Relaxed structures from a DFT study of an O vacancy near the interface of SiO2 on Si3N4

They can include metastable forms and reference structures, such as a clean host or a free molecule. Learned potentials proposed many of the starting structures, and made any amorphous part.

A periodic cell (H11N81O74Si97, charge +2), relaxed in r2SCAN:
263
Lattice="11.3 0 0 0 11.3 0 0.0291 0.0511 25.4063" pbc="T T T"
Si 0.924 8.049 0.082
O 6.197 10.061 0.116
Si 6.753 8.534 0.247
O 9.059 5.867 0.32
Si 3.209 9.673 0.322
O 10.353 10.676 0.303
O 4.462 5.463 0.361
N 1.73 6.606 0.407
N 10.621 7.954 0.486
Si 9.533 2.461 0.663
Si 1.131 2.327 0.931
O 10.977 3.169 0.875
N 4.093 8.232 0.853
N 1.612 9.374 0.868
O 2.57 3.135 0.972
Si 6.66 4.299 1.038
N 3.783 11.118 1.051
Si 3.737 4.273 1.266
Si 5.508 10.876 1.293
N 8.097 3.215 1.35
Si 9.983 6.626 1.428
N 5.192 3.453 1.615
N 6.317 0.977 1.685
Si 10.681 0.021 1.801
N 9.321 1.107 1.812
N 6.514 7.875 1.822
N 11.225 5.563 2.021
Si 1.537 6.221 2.028
N 0.771 1.112 2.094
Si 7.773 1.624 2.167
N 2.832 5.144 2.407
N 7.098 5.262 2.429
Si 4.951 8.374 2.412
Si 1.253 9.276 2.604
Si 5.494 2.131 2.724
N 5.16 10.025 2.797
N 10.979 9.969 2.805
N 9.097 7.1 2.884
Si 3.726 11.03 2.858
Si 7.334 6.905 2.954
H 10.21 9.336 2.993
Si 7.997 3.976 3.107
N 1.417 7.628 3.122
N 7.039 2.54 3.501
Si 11.016 4.631 3.459
H 3.615 6.83 3.544
N 2.354 10.248 3.494
N 4.234 1.304 3.568
N 0.965 3.46 3.629
Si 0.759 1.734 3.793
N 9.565 3.781 3.775
N 4.346 7.494 3.753
Si 2.439 4.308 3.857
H 9.794 1.879 4.083
N 10.526 1.266 4.406
Si 9.633 6.705 4.509
N 11.142 5.995 4.642
N 6.8 7.327 4.578
N 2.38 5.693 4.785
Si 1.316 6.957 4.784
N 1.96 1.167 4.908
N 3.46 3.553 4.988
N 8.389 5.461 5.034
Si 3.519 1.885 5.117
Si 1.902 10.736 5.119
Si 5.223 7.205 5.206
H 7.509 2.39 5.265
Si 9.102 3.998 5.542
N 0.34 10.381 5.655
Si 10.305 0.289 5.758
N 9.239 7.705 5.846
Si 7.763 6.771 5.911
N 8.161 2.66 6.007
Si 3.293 5.001 6.007
N 4.858 5.661 6.049
N 3.099 10.134 6.21
N 8.94 10.643 6.246
N 1.832 7.713 6.265
H 5.58 10.676 6.372
H 10.757 5.189 6.535
N 5.073 8.276 6.579
N 4.197 1.527 6.658
N 10.123 4.44 6.78
Si 3.357 8.524 6.833
Si 9.292 9.04 6.889
Si 4.314 11.118 6.947
N 10.744 0.836 7.288
N 2.274 5.161 7.403
N 7.01 6.518 7.396
Si 0.352 10.609 7.377
Si 5.797 5.241 7.457
Si 7.499 2.462 7.589
N 6.089 3.517 7.632
N 7.711 9.136 7.737
Si 8.009 10.874 7.748
Si 1.828 6.784 7.791
N 6.82 0.844 7.91
Si 6.347 8.114 7.877
N 10.758 9.247 7.938
N 1.635 0.181 8.128
Si 4.691 2.532 8.088
N 0.583 3.144 8.267
Si 10.257 3.797 8.332
N 3.183 7.67 8.348
Si 0.535 1.474 8.404
N 8.949 2.696 8.543
Si 1.96 4.041 8.657
N 4.232 10.824 8.669
N 3.273 3.061 8.871
N 4.914 5.511 8.872
N 0.574 6.926 8.97
Si 5.681 0.343 9.235
N 8.897 11.144 9.191
Si 0.227 8.588 9.319
Si 2.603 10.946 9.426
Si 4.317 6.991 9.469
N 5.64 8.118 9.479
Si 9.42 1.438 9.622
H 5.282 4.953 9.636
N 5.117 1.838 9.695
N 10.227 4.834 9.68
N 1.691 9.531 9.864
N 11.106 1.244 9.969
N 1.722 4.807 10.188
H 9.419 4.746 10.281
Si 0.261 5.723 10.258
N 6.482 10.62 10.294
Si 3.588 2.276 10.42
N 2.433 0.971 10.655
Si 8.068 11.145 10.689
N 10.905 8.674 10.909
Si 5.877 9.119 10.864
N 8.445 1.548 11.004
N 3.876 6.479 11.054
H 8.804 7.03 11.082
Si 0.668 0.841 11.381
Si 2.946 5.003 11.375
Si 1.186 9.196 11.476
N 3.705 3.46 11.706
Si 9.98 7.531 11.804
N 11.18 6.244 11.878
O 7.051 8.721 11.945
N 4.472 9.172 11.918
N 8.723 10.72 12.239
Si 3.774 7.632 12.335
N 0.975 10.664 12.283
N 2.045 7.996 12.408
Si 9.102 1.133 12.512
N 10.799 1.574 12.597
O 2.248 5.395 12.801
O 5.64 4.75 12.912
Si 1.17 6.598 12.963
Si 7.448 9.92 13.019
N 6.106 11.054 13.043
Si 4.583 3.532 13.243
Si 4.62 10.247 13.327
N 9.638 8.158 13.357
O 3.279 11.145 13.534
O 5.472 2.246 13.58
H 10.208 8.975 13.556
O 8.088 1.589 13.716
N 4.662 7.046 13.769
Si 1.72 10.744 13.815
Si 6.029 5.963 13.914
O 7.476 6.755 13.913
Si 6.538 1.129 13.977
Si 0.148 1.881 14.126
O 1.284 3.021 14.111
O 0.857 6.866 14.54
Si 8.429 7.943 14.549
O 0.899 0.537 14.647
O 3.66 3.735 14.605
O 1.565 9.413 14.684
N 7.58 9.439 14.67
N 4.851 9.54 14.909
O 10.329 2.27 15.208
O 6.21 5.147 15.317
Si 4.524 7.91 15.264
Si 2.295 3.267 15.368
O 6.393 0.522 15.493
Si 1.548 8.014 15.473
Si 6.29 10.179 15.644
O 3.061 7.619 15.877
O 9.122 7.777 15.999
O 2.459 1.863 16.226
O 5.651 7.389 16.341
O 1.537 4.346 16.37
Si 6.349 5.954 16.706
Si 10.282 2.025 16.798
O 10.52 5.786 16.818
O 0.789 8.251 16.875
O 8.787 1.565 17.134
Si 9.313 6.771 17.241
O 0.104 0.97 17.261
Si 0.258 4.667 17.345
O 7.843 6.07 17.338
O 6.159 9.938 17.257
Si 1.71 0.904 17.354
O 1.968 10.577 17.49
O 10.634 3.374 17.595
O 5.495 5.105 17.746
Si 1.191 9.266 18.08
O 4.718 2.786 18.421
Si 8.015 1.761 18.526
O 7.326 3.227 18.607
Si 5.843 10.767 18.614
O 6.876 0.676 18.702
O 2.275 1.586 18.721
Si 5.855 3.895 18.733
O 9.676 7.476 18.681
O 4.391 0.163 18.767
O 0.751 5.143 18.808
O 11.08 9.695 18.77
Si 3.834 1.639 19.14
O 2.082 8.395 19.162
Si 9.969 8.813 19.56
O 9.108 1.439 19.68
O 8.55 9.528 19.85
O 6.02 9.852 19.953
O 3.872 6.568 20.124
O 5.81 4.624 20.176
Si 0.766 4.972 20.4
Si 2.524 7.441 20.39
O 3.892 2.084 20.703
O 1.81 3.787 20.754
O 1.36 6.411 20.933
Si 7.34 9.867 20.887
Si 4.867 5.622 21.012
O 10.613 4.613 21.101
O 10.601 8.7 21.08
Si 8.997 0.981 21.221
O 7.678 0.051 21.505
Si 3.148 3.265 21.502
O 2.871 8.409 21.673
O 10.251 11.342 21.67
O 3.992 4.587 21.903
O 5.782 6.551 21.95
O 8.993 2.426 21.98
O 7.154 8.806 22.112
Si 10.773 9.901 22.171
Si 10.035 3.632 22.288
O 1.047 10.107 22.546
O 0.042 2.874 22.825
O 2.733 2.589 22.904
Si 6.738 7.436 22.878
Si 2.185 9.062 22.939
O 8.101 6.625 23.259
O 9.366 4.447 23.533
O 10.057 9.393 23.533
Si 1.391 3.022 23.637
O 3.532 6.7 23.827
O 1.281 7.804 23.784
O 1.558 4.708 23.904
O 3.173 9.642 24.08
Si 2.057 6.19 24.23
Si 8.393 5.455 24.327
N 6.007 7.634 24.441
H 9.336 2.093 24.69
O 1.232 1.909 24.802
O 6.983 4.793 24.904
Si 4.543 7.034 25.096
Si 9.82 9.322 25.12
O 8.327 8.843 25.374

A periodic cell (H11N81O74Si97, charge +2), relaxed in r2SCAN:
263
Lattice="11.3 0 0 0 11.3 0 0.0291 0.0511 25.4063" pbc="T T T"
O 6.298 10.153 0.117
Si 6.88 8.64 0.224
Si 3.201 9.733 0.278
O 10.512 10.607 0.311
O 8.994 5.904 0.375
N 1.807 6.487 0.371
N 10.724 7.877 0.427
Si 9.611 2.252 0.614
O 11.067 2.938 0.841
O 5.014 5.966 0.833
N 4.19 8.379 0.799
N 1.672 9.268 0.87
Si 1.137 2.012 0.984
Si 6.133 4.815 1.047
N 3.761 11.157 1.062
N 8.29 3.103 1.233
Si 3.431 4.022 1.167
Si 5.495 10.934 1.239
Si 10.02 6.625 1.39
O 2.519 2.682 1.459
N 6.235 1.072 1.554
N 5.039 3.554 1.602
N 9.255 0.89 1.824
N 6.635 7.999 1.839
Si 10.625 11.152 1.858
Si 7.747 1.608 2.024
N 11.212 5.528 2.001
Si 1.531 6.177 1.99
N 0.679 0.929 2.211
N 2.744 5.033 2.384
N 7.11 5.289 2.414
Si 5.024 8.434 2.357
Si 5.467 2.213 2.627
Si 1.297 9.214 2.562
Si 8.031 3.892 2.737
N 5.184 10.085 2.773
Si 3.734 11.059 2.85
Si 7.402 6.926 2.917
N 9.151 7.094 2.917
H 10.264 9.09 2.923
N 10.978 9.808 2.852
N 1.464 7.579 3.105
N 7.034 2.578 3.351
Si 10.986 4.63 3.432
H 3.68 6.85 3.435
N 2.378 10.213 3.493
N 4.262 1.321 3.569
N 0.892 3.449 3.729
N 9.474 3.88 3.696
N 4.42 7.492 3.688
Si 0.71 1.723 3.813
H 9.69 1.605 3.878
Si 2.399 4.27 3.852
N 10.465 1.329 4.459
Si 9.682 6.741 4.545
N 6.852 7.27 4.605
N 11.171 5.997 4.656
Si 1.346 6.94 4.734
N 2.417 5.687 4.767
N 1.947 1.16 4.91
N 3.433 3.538 5.01
Si 3.523 1.873 5.084
Si 1.893 10.731 5.077
H 7.37 2.43 5.181
Si 5.239 7.16 5.155
N 8.522 5.535 5.254
Si 9.038 3.92 5.395
N 0.332 10.4 5.662
Si 10.287 0.305 5.756
N 8.032 2.67 5.933
N 9.267 7.796 5.857
Si 3.299 4.984 5.981
N 4.866 5.66 6.047
Si 7.813 6.845 5.985
N 1.841 7.719 6.23
N 3.08 10.151 6.218
H 10.908 4.9 6.277
N 8.922 10.69 6.274
H 5.558 10.636 6.428
N 10.217 4.219 6.593
N 5.061 8.239 6.558
N 4.192 1.528 6.662
Si 3.338 8.54 6.788
Si 9.303 9.101 6.908
Si 4.288 11.131 6.964
N 10.751 0.867 7.278
N 2.271 5.183 7.39
N 7.007 6.554 7.44
Si 0.371 10.644 7.363
Si 7.449 2.481 7.536
Si 5.795 5.265 7.465
N 6.054 3.54 7.646
Si 1.817 6.809 7.751
N 7.701 9.168 7.753
Si 7.982 10.906 7.753
N 6.795 0.866 7.919
Si 6.345 8.136 7.9
N 10.758 9.309 7.958
N 1.631 0.215 8.147
Si 4.659 2.544 8.08
Si 10.217 3.817 8.244
N 0.551 3.183 8.264
N 3.175 7.706 8.329
Si 0.523 1.496 8.399
N 8.909 2.729 8.489
Si 1.952 4.081 8.647
N 4.215 10.843 8.69
N 3.24 3.075 8.869
N 4.892 5.544 8.867
N 0.58 6.966 8.945
Si 5.657 0.371 9.246
N 8.881 11.195 9.193
Si 0.233 8.62 9.311
Si 2.599 10.978 9.44
Si 4.299 7.02 9.471
N 5.617 8.152 9.486
Si 9.389 1.5 9.608
N 10.189 4.903 9.556
H 5.232 4.968 9.631
N 5.087 1.865 9.7
N 1.701 9.545 9.863
N 11.088 1.302 9.96
H 9.325 4.919 10.081
N 1.681 4.825 10.175
Si 0.229 5.758 10.212
N 6.472 10.651 10.293
Si 3.564 2.305 10.428
N 2.407 1.002 10.667
Si 8.049 11.194 10.698
N 10.903 8.702 10.897
Si 5.865 9.152 10.874
N 8.429 1.601 10.995
N 3.838 6.5 11.044
H 8.787 7.081 11.032
Si 0.645 0.877 11.392
Si 2.908 5.022 11.373
Si 1.18 9.215 11.48
N 3.666 3.486 11.709
N 11.149 6.27 11.835
Si 9.954 7.565 11.782
O 7.052 8.754 11.936
N 4.459 9.188 11.918
N 8.709 10.771 12.239
Si 3.762 7.648 12.339
N 0.959 10.688 12.272
N 2.027 8.01 12.399
Si 9.081 1.187 12.514
N 10.786 1.615 12.594
O 2.203 5.41 12.79
O 5.604 4.756 12.924
Si 1.133 6.618 12.953
Si 7.444 9.946 13.025
N 6.094 11.072 13.034
Si 4.537 3.549 13.267
N 9.608 8.181 13.331
Si 4.612 10.262 13.334
O 3.26 11.145 13.526
O 5.416 2.248 13.577
H 10.205 8.972 13.56
O 8.045 1.646 13.693
N 4.654 7.064 13.756
Si 1.702 10.755 13.818
Si 6.014 5.97 13.922
O 7.459 6.766 13.893
Si 6.508 1.153 13.974
Si 0.119 1.903 14.146
O 1.226 3.068 14.171
O 0.818 6.89 14.523
Si 8.416 7.945 14.545
O 0.885 0.557 14.626
O 3.612 3.751 14.619
O 1.525 9.419 14.672
N 7.573 9.449 14.667
N 4.851 9.554 14.907
O 10.264 2.215 15.205
O 6.193 5.163 15.325
Si 4.518 7.924 15.26
Si 2.261 3.277 15.424
O 6.384 0.537 15.482
Si 1.525 8.021 15.477
Si 6.289 10.196 15.658
O 3.047 7.622 15.835
O 9.143 7.761 15.967
O 2.439 1.847 16.223
O 5.648 7.407 16.325
O 1.53 4.341 16.453
Si 6.34 5.972 16.721
Si 10.244 1.993 16.807
O 10.527 5.784 16.845
O 0.811 8.239 16.894
O 0.092 0.955 17.247
O 8.753 1.536 17.152
Si 9.321 6.78 17.245
O 7.84 6.096 17.323
O 6.167 9.954 17.259
Si 1.697 0.887 17.368
Si 0.226 4.648 17.419
O 1.977 10.564 17.485
O 10.583 3.356 17.57
O 5.474 5.15 17.764
Si 1.225 9.248 18.116
O 4.686 2.797 18.346
Si 7.976 1.791 18.54
O 7.283 3.256 18.567
Si 5.834 10.774 18.628
O 4.375 0.161 18.732
O 6.837 0.705 18.717
O 2.262 1.584 18.72
Si 5.805 3.908 18.732
O 9.678 7.503 18.663
O 11.102 9.707 18.748
O 0.642 5.07 18.91
Si 3.834 1.646 19.106
O 2.102 8.38 19.2
Si 9.981 8.843 19.544
O 9.056 1.509 19.704
O 8.561 9.576 19.768
O 6.027 9.845 19.947
O 5.742 4.587 20.192
O 3.835 6.513 20.232
Si 0.757 4.957 20.515
Si 2.516 7.444 20.482
O 3.948 2.097 20.651
O 1.84 3.787 20.797
O 1.318 6.429 20.949
Si 7.374 9.846 20.853
Si 4.84 5.566 21.106
O 10.602 8.735 21.055
Si 8.975 0.993 21.234
O 10.662 4.55 21.299
Si 3.156 3.194 21.528
O 7.677 11.324 21.499
O 10.252 0.07 21.599
O 2.907 8.434 21.721
O 8.971 2.404 22.043
O 4.018 4.484 22.008
O 5.794 6.501 22.003
O 7.271 8.708 22.009
Si 10.843 9.96 22.116
O 1.125 10.258 22.349
Si 10.056 3.543 22.453
O 2.704 2.335 22.81
Si 6.821 7.394 22.857
Si 2.191 9.198 22.936
O 11.308 2.678 22.982
O 8.12 6.502 23.273
O 10.134 9.468 23.488
Si 1.435 2.757 23.68
O 9.356 4.319 23.712
O 1.282 8.142 23.778
O 1.649 4.371 24.013
O 3.224 9.819 24.044
O 3.722 6.392 24.075
Si 8.35 5.371 24.416
N 6.125 7.783 24.391
H 9.476 1.766 24.675
Si 2.662 5.354 24.82
O 1.433 1.642 24.865
O 6.917 4.8 24.989
Si 4.718 7.166 25.123
Si 9.97 9.282 25.07
Si 1.081 7.978 25.359
O 8.455 8.907 25.38

A periodic cell (H11N81O74Si97, charge +1, net moment 1 μB), relaxed in r2SCAN:
263
Lattice="11.3 0 0 0 11.3 0 0.0291 0.0511 25.4063" pbc="T T T"
O 6.241 10.14 0.115
Si 6.849 8.64 0.224
N 1.73 6.538 0.299
Si 3.187 9.732 0.302
O 10.456 10.623 0.334
O 8.914 5.956 0.365
N 10.658 7.901 0.385
Si 9.585 2.213 0.655
O 4.826 5.816 0.65
O 11.09 2.828 0.839
N 4.137 8.352 0.818
N 1.626 9.317 0.856
Si 6.046 4.788 0.997
Si 1.106 1.861 1.07
N 3.737 11.149 1.075
N 8.281 3.107 1.247
Si 3.322 3.835 1.171
Si 5.468 10.919 1.263
Si 9.954 6.648 1.385
N 6.214 1.059 1.549
N 4.957 3.484 1.506
O 2.495 2.509 1.584
N 9.192 0.867 1.837
N 6.58 7.955 1.793
N 11.148 5.507 1.937
Si 1.46 6.149 1.914
Si 10.535 11.107 1.92
Si 7.708 1.622 2.046
N 2.643 4.955 2.23
N 0.617 0.824 2.275
N 7.005 5.283 2.365
Si 4.998 8.428 2.37
Si 5.418 2.177 2.619
Si 1.258 9.205 2.565
Si 7.972 3.917 2.749
N 5.179 10.068 2.785
Si 7.338 6.914 2.927
N 9.095 7.103 2.874
N 10.918 9.736 2.852
Si 3.717 11.019 2.872
N 1.433 7.543 3.029
H 10.221 9.006 2.957
N 6.958 2.606 3.333
Si 10.928 4.615 3.406
H 3.546 6.95 3.466
N 2.348 10.177 3.501
N 4.242 1.284 3.572
N 0.837 3.424 3.681
N 9.431 3.852 3.686
N 4.368 7.494 3.671
Si 2.351 4.237 3.778
Si 0.656 1.699 3.856
H 9.664 1.87 4.102
N 10.41 1.297 4.462
Si 9.614 6.717 4.517
N 11.121 5.992 4.59
N 6.782 7.375 4.552
N 2.39 5.666 4.655
Si 1.306 6.912 4.69
N 1.923 1.145 4.899
N 3.404 3.527 4.923
Si 3.492 1.866 5.078
N 8.391 5.551 5.078
Si 5.203 7.207 5.147
Si 1.857 10.714 5.094
H 7.322 2.481 5.198
Si 8.979 4.014 5.423
N 0.289 10.409 5.656
Si 10.239 0.303 5.785
N 9.229 7.771 5.831
N 8.009 2.705 5.924
Si 3.266 4.985 5.91
Si 7.744 6.842 5.903
N 4.825 5.661 5.994
N 1.825 7.685 6.174
N 3.043 10.139 6.219
H 10.824 4.969 6.331
N 8.882 10.67 6.266
H 5.523 10.677 6.378
N 5.035 8.275 6.539
N 4.15 1.537 6.649
N 10.136 4.28 6.613
Si 3.324 8.518 6.779
Si 9.264 9.073 6.891
Si 4.258 11.131 6.946
N 10.705 0.845 7.309
N 2.238 5.156 7.323
Si 5.749 5.266 7.416
N 6.964 6.547 7.377
Si 0.329 10.635 7.37
Si 7.437 2.481 7.532
N 6.031 3.541 7.626
Si 1.792 6.782 7.715
N 7.669 9.15 7.744
Si 7.953 10.889 7.75
N 6.768 0.862 7.9
Si 6.298 8.132 7.851
N 10.736 9.277 7.938
N 1.607 0.203 8.134
Si 4.646 2.547 8.069
N 0.558 3.154 8.242
Si 10.223 3.788 8.216
N 3.132 7.679 8.299
Si 0.507 1.491 8.405
N 8.899 2.705 8.48
Si 1.93 4.059 8.605
N 4.195 10.844 8.673
N 4.862 5.543 8.834
N 3.236 3.081 8.859
N 0.554 6.944 8.921
Si 5.639 0.369 9.227
N 8.853 11.168 9.185
Si 0.219 8.6 9.293
Si 4.262 7.018 9.435
Si 2.574 10.964 9.424
N 5.583 8.15 9.46
Si 9.38 1.468 9.585
N 10.195 4.849 9.564
H 5.24 4.985 9.593
N 5.075 1.861 9.69
N 1.677 9.541 9.859
N 11.067 1.275 9.969
N 1.689 4.83 10.14
H 9.337 4.842 10.097
Si 0.219 5.731 10.19
N 6.444 10.651 10.293
Si 3.547 2.299 10.405
N 2.395 0.993 10.658
Si 8.03 11.184 10.679
Si 5.845 9.142 10.848
N 10.882 8.687 10.881
N 8.418 1.587 10.982
N 3.836 6.503 11.031
H 8.772 7.051 11.031
Si 2.902 5.024 11.339
Si 0.631 0.867 11.376
Si 1.153 9.214 11.462
N 3.66 3.484 11.695
N 11.143 6.248 11.826
Si 9.95 7.542 11.758
O 7.027 8.749 11.93
N 4.45 9.188 11.922
N 8.692 10.762 12.231
Si 3.744 7.649 12.32
N 0.934 10.68 12.276
N 2.011 8.013 12.398
Si 9.068 1.179 12.493
N 10.77 1.603 12.607
O 2.203 5.407 12.768
O 5.601 4.757 12.928
Si 1.127 6.61 12.93
Si 7.429 9.944 13.009
N 6.083 11.075 13.041
Si 4.525 3.548 13.239
N 9.607 8.169 13.314
Si 4.606 10.261 13.331
H 10.175 8.991 13.502
O 3.253 11.139 13.531
O 5.405 2.254 13.586
O 8.039 1.65 13.682
N 4.649 7.074 13.756
Si 1.692 10.75 13.801
Si 6 5.978 13.916
O 7.454 6.761 13.91
Si 6.504 1.159 13.963
Si 0.1 1.884 14.151
O 1.175 3.083 14.211
O 0.828 6.874 14.518
Si 8.419 7.952 14.526
O 0.911 0.566 14.636
O 3.597 3.755 14.599
O 1.515 9.424 14.679
N 7.575 9.453 14.661
N 4.853 9.576 14.928
O 10.249 2.154 15.238
O 6.167 5.182 15.335
Si 4.52 7.943 15.251
Si 2.257 3.293 15.414
O 6.399 0.553 15.483
Si 1.53 8.016 15.455
Si 6.304 10.212 15.659
O 3.052 7.632 15.837
O 9.152 7.767 15.956
O 2.462 1.876 16.241
O 5.647 7.441 16.338
O 1.557 4.366 16.466
Si 6.336 6.004 16.714
Si 10.283 1.98 16.838
O 10.536 5.797 16.871
O 0.828 8.24 16.889
Si 9.321 6.797 17.234
O 0.14 0.962 17.296
O 8.823 1.508 17.278
O 7.839 6.114 17.321
O 6.239 10.013 17.288
Si 1.746 0.898 17.373
Si 0.248 4.663 17.417
O 2.022 10.573 17.484
O 10.616 3.365 17.568
O 5.476 5.194 17.781
Si 1.256 9.257 18.09
O 4.717 2.826 18.388
O 7.313 3.317 18.535
Si 8.025 1.866 18.623
O 2.316 1.576 18.74
Si 5.835 3.95 18.727
O 9.672 7.523 18.658
Si 5.923 10.819 18.667
O 4.45 0.185 18.769
O 6.909 0.762 18.828
O 11.143 9.704 18.756
O 0.671 5.068 18.92
Si 3.881 1.657 19.134
O 2.143 8.402 19.185
Si 10.027 8.837 19.551
O 8.638 9.61 19.832
O 9.052 1.751 19.866
O 6.124 9.932 20.02
O 5.791 4.608 20.202
O 3.897 6.555 20.163
Si 2.578 7.472 20.449
Si 0.827 4.968 20.514
O 3.977 2.108 20.692
O 1.882 3.77 20.813
O 1.412 6.429 20.944
Si 7.473 9.927 20.927
Si 4.893 5.633 21.066
O 10.679 8.663 21.051
Si 9.188 1.031 21.301
O 10.767 4.582 21.36
O 10.417 11.296 21.417
Si 3.221 3.246 21.536
O 7.862 0.09 21.595
O 2.965 8.43 21.715
O 5.823 6.593 21.948
O 4.038 4.578 21.984
O 7.32 8.787 22.079
Si 10.926 9.917 22.077
O 9.569 2.28 22.279
O 1.198 10.244 22.331
Si 10.319 3.67 22.643
O 2.864 2.462 22.906
Si 6.83 7.448 22.868
Si 2.251 9.188 22.935
O 8.101 6.511 23.257
O 0.436 3.435 23.447
O 10.177 9.539 23.464
O 9.342 4.361 23.73
O 1.292 8.145 23.762
O 3.69 6.617 23.946
Si 1.789 2.813 24
O 3.248 9.811 24.059
Si 2.342 5.796 24.33
Si 8.303 5.392 24.42
N 6.106 7.777 24.393
H 9.458 1.775 24.695
O 1.539 1.541 24.937
O 2.655 4.119 24.949
O 6.878 4.778 24.956
Si 9.924 9.324 25.044
Si 4.684 7.195 25.117
O 8.402 8.948 25.281
Si 1.009 8.067 25.361
